Relaxed point defects in PdSSe (P21/c)

Each is one defect in a periodic cell, named by the atoms that it adds and removes. Nearby atoms may have rearranged, and its site needn't be the most stable one. Unless it was free, the lattice is the bulk crystal's, which may come from another functional.

One interstitial H atom (HPd16S16Se16, charge -1), relaxed in r2SCAN+rVV10:
49
Lattice="-5.3935 5.705 -7.6164 -5.3935 -5.705 -7.6164 -11.1903 0 0.2183" pbc="T T T"
H -9.472 1.404 -13.339
S -10.18 0.848 -12.31
Se -8.817 -2.132 -12.17
Se -14.262 -2.215 -12.13
S -15.912 0.686 -11.893
Pd -13.708 -0.021 -11.29
Pd -19.279 0.057 -11.252
Pd -10.957 -2.857 -11.195
S -17.065 -0.62 -10.735
Se -13.007 2.189 -10.606
Se -18.687 2.269 -10.466
Se -18.69 -3.406 -10.44
S -11.668 -0.784 -10.425
Se -8.736 -0.683 -8.415
Se -8.732 5.011 -8.41
Se -14.409 -0.68 -8.266
Se -14.362 4.996 -8.319
S -10.389 2.141 -8.17
S -16.005 -3.553 -8.06
S -10.378 -3.561 -8.139
S -15.995 2.132 -7.995
Pd -8.162 -2.905 -7.6
Pd -10.99 -0.064 -7.646
Pd -5.388 -0.049 -7.594
Pd -8.165 2.797 -7.604
Pd -13.756 -2.908 -7.549
Pd -13.76 2.794 -7.512
S -5.947 -2.253 -7.076
S -5.945 3.465 -7.067
S -11.537 -2.25 -6.99
S -11.531 3.452 -7.003
Se -13.128 -5.119 -6.763
Se -7.568 -5.119 -6.787
Se -7.607 0.6 -6.764
Se -13.159 0.592 -6.71
Se -8.874 -2.236 -4.544
Se -14.437 -2.08 -4.426
S -10.521 0.685 -4.288
S -4.915 0.721 -4.3
Pd -5.451 -2.758 -3.885
Pd -8.306 -0.006 -3.753
Pd -2.693 0.075 -3.775
Pd -11.08 -2.823 -3.674
Pd -11.105 2.885 -3.72
S -6.083 -0.639 -3.189
S -11.647 -0.615 -3.094
Se -7.779 2.169 -2.877
Pd -5.557 -0.063 0.007
Pd -11.18 -0.06 0.129

One interstitial H atom (HPd16S16Se16, atomic moments summing to 0.8 μB), loosely relaxed in r2SCAN+rVV10:
49
Lattice="-5.3935 5.705 -7.6164 -5.3935 -5.705 -7.6164 -11.1903 0 0.2183" pbc="T T T"
Se -18.531 0.647 -14.2
Se -14.319 -2.232 -12.07
S -10.326 0.647 -12.029
S -15.909 0.633 -11.771
Pd -19.296 -0.027 -11.256
Pd -13.695 -0.032 -11.298
Pd -16.511 -2.845 -11.155
Pd -16.468 2.817 -11.082
S -11.454 -0.663 -10.841
Se -7.571 -3.443 -10.551
S -17.091 -0.667 -10.631
Se -7.573 2.159 -10.567
Se -13.066 2.181 -10.543
Se -8.773 -0.657 -8.359
Se -8.785 5.034 -8.414
Se -14.319 -0.652 -8.226
Se -14.271 5.043 -8.207
S -10.397 -3.527 -8.068
S -10.406 2.168 -8.073
S -15.953 -3.51 -7.991
S -15.954 2.172 -7.989
Pd -8.159 -2.876 -7.601
Pd -8.157 2.824 -7.624
Pd -10.964 -0.021 -7.483
Pd -10.958 5.683 -7.483
Pd -13.738 -2.862 -7.419
Pd -16.549 -0.022 -7.42
Pd -13.741 2.829 -7.389
S -5.937 -2.214 -7.053
S -5.941 3.492 -7.083
S -11.522 -2.207 -6.889
S -11.517 3.485 -6.881
Se -7.568 -5.096 -6.834
Se -7.563 0.624 -6.779
Se -13.157 0.616 -6.599
Se -3.271 -2.224 -4.576
Se -8.904 -2.202 -4.447
S -4.975 0.657 -4.385
Se -14.481 3.463 -4.434
S -10.481 0.688 -4.086
Pd -5.506 -2.862 -3.816
Pd -5.517 2.843 -3.814
Pd -2.785 0.028 -3.7
Pd -8.296 -0.004 -3.596
S -6.07 -0.666 -3.196
S -11.76 -0.693 -3.133
Se -7.675 2.22 -2.874
H -11.473 -0.384 -1.732
Pd -11.13 -0.021 0.172

One interstitial H atom (HPd40S40Se40, charge +1), relaxed in r2SCAN+rVV10:
121
Lattice="-10.9887 5.705 -7.5073 -5.3935 -11.41 -7.6164 -5.7968 -11.41 7.8348" pbc="T T T"
Se -14.319 -7.916 -12.105
Se -14.315 -2.204 -12.109
S -15.919 -5.045 -11.855
Pd -10.923 -8.542 -11.351
Pd -13.714 -5.698 -11.316
Pd -16.507 -8.548 -11.25
S -11.509 -6.348 -10.776
Se -13.11 -9.183 -10.5
Se -13.109 -3.484 -10.511
Se -8.803 -6.336 -8.338
Se -14.39 -12.044 -8.229
Se -14.39 -6.338 -8.224
S -10.407 -9.205 -8.066
S -10.396 -3.506 -8.057
S -15.992 -9.206 -7.942
Pd -8.188 -8.557 -7.57
Pd -10.99 -11.406 -7.497
Pd -10.99 -5.699 -7.482
Pd -8.184 -2.85 -7.541
Pd -10.985 0.001 -7.508
Pd -13.78 -14.261 -7.438
Pd -16.578 -11.405 -7.379
Pd -13.785 -8.551 -7.424
Pd -13.782 -2.851 -7.427
Pd -19.364 -14.252 -7.328
S -5.978 -7.903 -7.055
S -11.567 3.51 -6.97
S -11.574 -13.604 -6.921
S -11.578 -7.895 -6.913
S -11.574 -2.189 -6.918
S -17.162 -13.599 -6.804
Se -7.572 -10.776 -6.804
S -17.17 -7.891 -6.8
Se -7.573 -5.065 -6.753
Se -13.172 0.646 -6.653
Se -13.175 -10.767 -6.636
Se -13.179 -5.062 -6.626
Se -18.759 -16.46 -6.508
Se -18.766 -10.765 -6.521
Se -8.923 -13.616 -4.493
Se -8.918 -7.911 -4.491
Se -8.923 -2.204 -4.482
Se -14.524 -13.614 -4.369
Se -14.508 -7.925 -4.326
S -4.935 -5.045 -4.32
Se -14.528 -2.209 -4.346
S -10.522 -16.449 -4.202
S -10.517 -10.745 -4.209
S -10.517 -5.037 -4.197
S -10.526 0.668 -4.204
S -16.125 -16.441 -4.083
S -16.121 -10.745 -4.064
S -16.085 -5.004 -4.014
Pd -5.517 -8.554 -3.763
Pd -2.728 -5.699 -3.793
Pd -8.316 -17.106 -3.678
Pd -8.312 -11.403 -3.693
Pd -8.312 -5.701 -3.679
Pd -5.522 -2.848 -3.743
Pd -8.324 0.012 -3.68
Pd -13.919 -17.098 -3.573
Pd -11.111 -14.253 -3.636
Pd -13.91 -11.404 -3.56
Pd -11.102 -8.55 -3.632
Pd -11.107 -2.84 -3.622
Pd -16.708 -14.249 -3.502
Pd -13.896 -5.704 -3.526
Pd -16.695 -8.566 -3.434
S -6.103 -12.055 -3.185
S -6.104 -6.362 -3.171
S -6.12 -0.65 -3.164
S -11.697 -12.059 -3.063
S -11.7 -0.643 -3.053
S -11.71 -17.744 -3.046
S -11.683 -6.355 -3.046
Se -7.706 -14.889 -2.897
S -17.309 -12.058 -2.93
Se -7.699 -9.19 -2.903
Se -7.705 -3.484 -2.89
Se -13.3 -14.885 -2.781
Se -13.274 -9.201 -2.757
Se -13.286 -3.477 -2.759
Se -3.421 -0.643 -0.754
Se -3.408 -6.347 -0.719
Se -8.982 -17.74 -0.618
Se -8.995 -12.047 -0.615
Se -8.997 -6.341 -0.61
Se -14.586 -12.051 -0.507
Se -14.526 -6.344 -0.507
S -5.006 -3.51 -0.452
S -10.578 -20.6 -0.374
S -5.002 -9.209 -0.441
S -10.593 -14.916 -0.342
S -10.593 -9.211 -0.334
S -10.594 -3.506 -0.333
S -16.168 -9.219 -0.247
Pd -2.789 -2.853 0.031
Pd -5.593 -11.404 0.121
Pd -5.596 -5.703 0.13
Pd -11.181 -17.113 0.222
Pd -8.386 -14.259 0.184
Pd -11.186 -11.409 0.231
Pd -8.386 -8.554 0.182
Pd -11.181 -5.701 0.25
Pd -13.966 -8.562 0.298
Pd -16.762 -5.704 0.264
S -6.181 -7.898 0.706
S -11.772 -13.605 0.803
S -11.763 -7.903 0.822
Se -7.78 -10.767 0.977
Se -7.783 -5.062 0.983
Se -13.373 -10.777 1.092
Se -9.134 -13.609 3.247
Se -9.144 -7.896 3.233
S -10.747 -10.739 3.528
Pd -5.734 -8.533 4.033
Pd -8.561 -11.384 4.08
S -6.362 -12.069 4.469
Se -7.936 -14.899 4.853
Se -7.952 -9.148 4.856
H -6.112 -11.776 5.899
